Relaxed point defects in CdZn3Se4 (P-43m)

Each is one defect in a periodic cell, named by the atoms that it adds and removes. Nearby atoms may have rearranged, and its site needn't be the most stable one. Unless it was free, the lattice is the bulk crystal's, which may come from another functional.

One interstitial Cu atom (Cd8CuSe32Zn24), relaxed in r2SCAN with the lattice free:
65
Lattice="11.5863 0 0 0 11.5863 0 11.5863 11.5863 11.6363" pbc="T T T"
Cd 5.787 5.798 0.009
Cd 11.58 5.798 0.004
Cd 11.58 11.591 0.009
Se 7.306 1.524 1.518
Se 13.093 1.525 1.519
Se 4.266 4.285 1.519
Se 10.066 4.284 1.529
Se 7.307 7.311 1.519
Se 13.093 7.311 1.529
Se 4.267 10.072 1.518
Se 10.067 10.071 1.519
Zn 5.787 2.95 2.911
Zn 11.58 2.898 2.911
Zn 8.68 5.798 2.911
Zn 14.48 5.798 2.911
Zn 5.787 8.646 2.911
Zn 11.58 8.697 2.911
Cu 5.787 11.591 2.911
Zn 8.732 11.591 2.911
Zn 14.428 11.591 2.911
Se 7.307 4.285 4.302
Se 13.093 4.284 4.292
Se 10.066 7.311 4.292
Se 15.853 7.311 4.302
Se 7.306 10.072 4.303
Se 13.093 10.071 4.302
Se 10.067 13.111 4.302
Se 15.854 13.11 4.303
Cd 5.787 5.798 5.812
Cd 11.58 5.798 5.817
Zn 14.469 8.687 5.826
Cd 11.58 11.591 5.812
Zn 8.691 14.495 5.826
Zn 8.732 8.646 5.879
Cd 17.373 11.591 5.89
Zn 14.428 14.536 5.879
Se 10.077 10.086 7.349
Se 13.083 13.096 7.349
Se 10.069 15.874 7.343
Se 15.868 15.881 7.349
Se 13.09 18.894 7.343
Se 18.878 18.887 7.349
Se 15.848 10.066 7.35
Se 18.898 13.115 7.35
Zn 17.373 8.692 8.729
Zn 14.475 11.591 8.729
Zn 20.271 11.591 8.729
Zn 11.58 14.493 8.729
Zn 17.373 14.489 8.729
Zn 14.471 17.384 8.729
Zn 20.275 17.384 8.729
Zn 11.58 20.275 8.729
Se 13.083 10.086 10.109
Se 18.898 10.066 10.108
Se 10.077 13.096 10.109
Se 15.848 13.115 10.108
Se 13.09 15.874 10.114
Se 18.878 15.881 10.109
Se 15.868 18.887 10.109
Se 21.656 18.894 10.114
Cd 17.373 11.591 11.568
Zn 14.469 14.495 11.631
Zn 20.318 14.536 11.578
Zn 14.428 20.232 11.579
Zn 20.277 20.273 11.631

One interstitial Ni atom (Cd8NiSe32Zn24), relaxed in r2SCAN with the lattice free:
65
Lattice="11.5861 0.0208 0.0208 0.0209 11.5861 0.0209 11.6279 11.6278 11.6278" pbc="T T T"
Cd 5.794 0.015 0.012
Cd 0.018 5.792 0.012
Se 4.286 4.284 1.413
Se 1.515 1.512 1.509
Se 7.303 1.532 1.529
Se 10.067 4.294 1.515
Se 1.534 7.3 1.529
Se 4.296 10.064 1.515
Se 10.091 10.089 1.543
Se 7.351 7.349 1.57
Zn 5.833 2.931 2.928
Zn 11.555 2.898 2.895
Zn 2.933 5.831 2.928
Zn 8.732 5.81 2.93
Zn 5.812 8.73 2.93
Zn 11.604 8.705 2.924
Zn 2.9 11.553 2.895
Zn 8.708 11.602 2.924
Ni 3.506 3.503 3.501
Se 7.356 4.306 4.303
Se 13.004 4.305 4.302
Se 10.099 7.332 4.312
Se 4.308 7.353 4.303
Se 7.334 10.096 4.312
Se 13.106 10.085 4.312
Se 4.307 13.002 4.302
Se 10.088 13.104 4.312
Cd 5.793 5.791 5.788
Zn 8.712 8.71 5.824
Zn 14.521 8.751 5.828
Cd 11.625 11.622 5.831
Zn 8.753 14.519 5.828
Cd 11.611 5.896 5.893
Cd 5.898 11.609 5.893
Zn 14.54 14.538 5.87
Se 7.322 7.319 7.316
Se 10.102 10.099 7.334
Se 15.903 10.117 7.35
Se 13.141 13.139 7.339
Se 10.119 15.901 7.35
Se 13.161 7.369 7.367
Se 7.372 13.159 7.367
Se 15.915 15.913 7.392
Zn 11.613 8.735 8.732
Zn 17.416 8.731 8.728
Zn 8.737 11.611 8.732
Zn 14.515 11.623 8.723
Zn 11.625 14.513 8.723
Zn 8.733 17.413 8.728
Zn 17.419 14.54 8.769
Zn 14.542 17.417 8.769
Se 13.134 10.11 10.107
Se 18.926 10.12 10.117
Se 10.112 13.132 10.107
Se 15.903 13.125 10.103
Se 13.127 15.901 10.103
Se 18.941 15.922 10.135
Se 10.122 18.923 10.117
Se 15.924 18.939 10.135
Cd 11.63 11.628 11.625
Zn 14.507 14.505 11.591
Zn 20.315 14.534 11.641
Cd 17.505 17.503 11.647
Zn 14.536 20.312 11.641
Zn 20.344 20.342 11.65

One interstitial Ag atom (AgCd8Se32Zn24), relaxed in r2SCAN with the lattice free:
65
Lattice="0 11.6066 0 0 0 11.6066 11.6539 11.6066 11.6066" pbc="T T T"
Zn 0.003 2.91 2.886
Se 1.462 10.017 4.206
Se 1.531 4.289 4.271
Zn 2.925 2.956 5.796
Cd 0.023 5.803 5.796
Zn 2.925 8.65 5.796
Ag 2.925 11.607 5.796
Se 1.531 7.318 7.321
Se 4.319 15.895 7.321
Se 1.462 1.59 7.386
Se 4.388 10.017 7.386
Zn 2.925 5.803 8.696
Zn 0.003 8.696 8.706
Zn 5.847 14.517 8.706
Zn 5.939 8.615 8.787
Zn 2.925 11.607 8.752
Se 1.54 4.298 10.094
Se 4.309 7.309 10.094
Se 1.531 10.081 10.084
Se 7.379 10.101 10.104
Se 4.319 13.132 10.084
Se 10.125 13.113 10.104
Se 7.366 15.897 10.086
Cd 0.005 5.803 11.599
Zn 2.925 8.707 11.599
Cd 0.023 11.607 11.599
Cd 5.826 11.607 11.599
Zn 2.925 14.506 11.599
Zn 8.752 14.515 11.599
Cd 5.844 17.41 11.599
Zn 8.752 20.305 11.599
Se 1.531 1.525 13.114
Se 4.309 4.298 13.105
Se 1.54 7.309 13.105
Se 4.319 10.081 13.114
Se 10.125 10.101 13.094
Se 7.379 13.113 13.094
Se 10.138 15.897 13.112
Se 7.366 18.923 13.112
Zn 2.925 11.607 14.446
Zn 5.939 14.598 14.411
Zn 11.564 20.222 14.411
Zn 2.925 5.803 14.503
Zn 5.847 8.696 14.492
Zn 8.752 11.607 14.501
Zn 8.752 17.41 14.494
Se 4.388 13.196 15.813
Se 4.319 7.318 15.877
Se 7.372 10.078 15.874
Se 10.132 13.135 15.874
Se 7.379 15.915 15.896
Se 10.125 18.905 15.896
Cd 5.826 5.803 17.403
Cd 5.91 11.607 17.403
Cd 11.594 11.607 17.403
Zn 8.752 14.508 17.403
Zn 8.752 20.312 17.403
Se 7.372 13.135 18.931
Se 10.125 15.915 18.909
Se 7.379 18.905 18.909
Se 10.132 21.685 18.931
Zn 8.752 11.607 20.304
Zn 8.752 17.41 20.311
Zn 11.564 14.598 20.394
Se 10.138 18.923 21.693

One interstitial O atom (Cd8OSe32Zn24), relaxed in r2SCAN with the lattice free:
65
Lattice="-11.5703 -0.027 0.0021 -0.002 -0.027 11.5703 11.5952 11.6389 11.5413" pbc="T T T"
Zn -8.623 0.198 2.816
Se -1.525 1.534 4.211
Se -7.203 1.598 4.245
Cd -5.796 -0.01 5.753
Cd -0.084 0.13 5.845
Zn -8.651 2.893 5.75
Zn -2.896 2.885 5.757
Cd -5.76 5.784 5.779
Cd -0.003 5.773 5.764
Se -10.02 1.507 7.289
Se -4.272 1.494 7.274
Se -1.515 4.263 7.277
Se 4.288 4.302 7.284
Se 1.505 7.278 7.304
Zn -2.888 5.798 8.649
Zn -2.94 -0.025 8.702
Zn -5.773 2.878 8.653
Zn 0.005 2.885 8.658
Zn 2.91 5.803 8.672
Se -7.282 1.48 10.028
Se -1.513 1.494 10.033
Se -4.266 4.276 10.027
Se 1.511 4.296 10.009
Se -1.509 7.328 10.018
Se 4.283 7.355 10.024
Se 7.275 10.13 10.055
Zn -2.892 2.878 11.534
Zn 2.917 2.943 11.489
Cd -0.017 5.784 11.521
Cd 5.801 5.838 11.528
Zn 2.889 8.726 11.536
Zn 8.684 8.738 11.527
Cd 0.009 -0.01 11.557
Cd 5.741 11.615 11.588
Se -4.266 1.48 13.043
Se 1.517 1.598 12.965
Se -1.524 4.275 13.044
Se 4.302 4.299 13.027
Se 1.527 7.284 13.016
Se 7.306 7.355 13.047
Se -1.479 10.088 13.031
Se 4.214 10.11 13.115
Zn -5.73 2.916 14.415
Zn 0.011 2.893 14.413
Zn -2.912 5.776 14.422
Zn 2.907 5.782 14.422
Zn -0.077 8.57 14.351
Zn 5.794 8.726 14.441
Zn 8.693 11.623 14.409
O 1.675 11.328 15.654
Se -4.249 4.269 15.821
Se 1.524 4.268 15.806
Se -1.545 7.251 15.827
Se 4.314 7.284 15.803
Se 7.324 10.106 15.799
Se 1.183 9.668 16.147
Zn 8.694 8.727 17.332
Zn 2.979 8.57 17.407
Se 7.312 7.328 18.839
Se 4.298 10.088 18.809
Se 10.035 10.127 18.863
Zn -0.004 8.7 20.206
Zn 5.801 8.711 20.216
Zn 2.918 11.596 20.207
Se 1.528 10.079 21.576
